Relaxed structures: Pm-3m ScPt3(111) on Fm-3m Au(111)

1 cell of ScPt3(111) on 4 of Au(111), with [1-10] along [10-1]; the film is strained by +3.5% and +3.5% in the plane and −2.4% along its normal. The learned potential PET-MAD placed the film on the substrate, for up to three pairs of terminations. DFT then relaxed up to 6 Å on each side of the interface, with the rest of the substrate held and the rest of the film rigid, and the same atoms of each slab alone.

The interface (20 Au, 18 Pt and 6 Sc atoms), relaxed in r2SCAN+rVV10:
44
Lattice="5.8147 0 0 -2.9074 5.0357 0 0 0 36" pbc="T T F"
Au 0.001 1.676 6.502
Au 2.909 1.676 6.502
Au -1.452 4.194 6.502
Au 1.455 4.194 6.502
Au 1.454 2.514 8.93
Au 4.361 2.514 8.93
Au 0 5.032 8.93
Au 2.908 5.032 8.93
Au 1.454 0.839 11.301
Au 4.361 0.839 11.301
Au 0 3.357 11.301
Au 2.907 3.357 11.301
Au 2.913 1.677 13.638
Au 0.006 1.681 13.667
Au -1.443 4.191 13.666
Au 1.455 4.192 13.667
Au -1.439 2.512 16.049
Au -2.897 5.03 15.989
Au 0.013 5.027 16.049
Au 1.464 2.513 16.058
Pt 1.456 0.829 18.329
Pt 4.367 0.836 18.332
Pt 2.917 3.36 18.329
Sc 0.007 3.353 18.414
Sc 2.912 1.676 20.523
Pt 0.007 1.663 20.561
Pt -1.458 4.199 20.563
Pt 1.47 4.198 20.561
Pt -1.451 2.516 22.782
Pt 1.456 2.516 22.782
Sc -2.905 5.034 22.782
Pt 0.002 5.034 22.782
Pt 1.456 0.838 25.022
Pt 4.363 0.838 25.022
Sc 0.002 3.355 25.022
Pt 2.91 3.355 25.022
Pt 0.002 1.675 27.245
Pt -1.457 4.2 27.246
Pt 1.46 4.2 27.244
Sc 2.906 1.677 27.27
Sc -0.001 0.001 29.463
Pt 2.908 0.059 29.45
Pt 1.503 2.491 29.452
Pt 4.313 2.492 29.45

The strained slab of Pm-3m ScPt3(111) alone (18 Pt and 6 Sc atoms), relaxed in r2SCAN+rVV10:
24
Lattice="5.8147 0 0 -2.9074 5.0357 0 0 0 25.6" pbc="T T F"
Sc 0.012 3.349 7.24
Pt 1.501 0.843 7.273
Pt 4.335 0.853 7.273
Pt 2.925 3.312 7.273
Sc 2.912 1.673 9.427
Pt 0.007 1.68 9.461
Pt -1.447 4.19 9.463
Pt 1.454 4.186 9.461
Pt -1.452 2.514 11.68
Pt 1.456 2.514 11.68
Pt 0.002 5.031 11.68
Sc 2.909 5.031 11.68
Pt 1.456 0.835 13.92
Pt 4.363 0.835 13.92
Sc 0.002 3.353 13.92
Pt 2.909 3.353 13.92
Pt 0.001 1.672 16.142
Pt -1.458 4.197 16.143
Pt 1.46 4.198 16.141
Sc 2.906 1.675 16.167
Pt 2.907 0.057 18.348
Pt 1.502 2.489 18.35
Pt 4.313 2.49 18.348
Sc 2.906 5.035 18.36
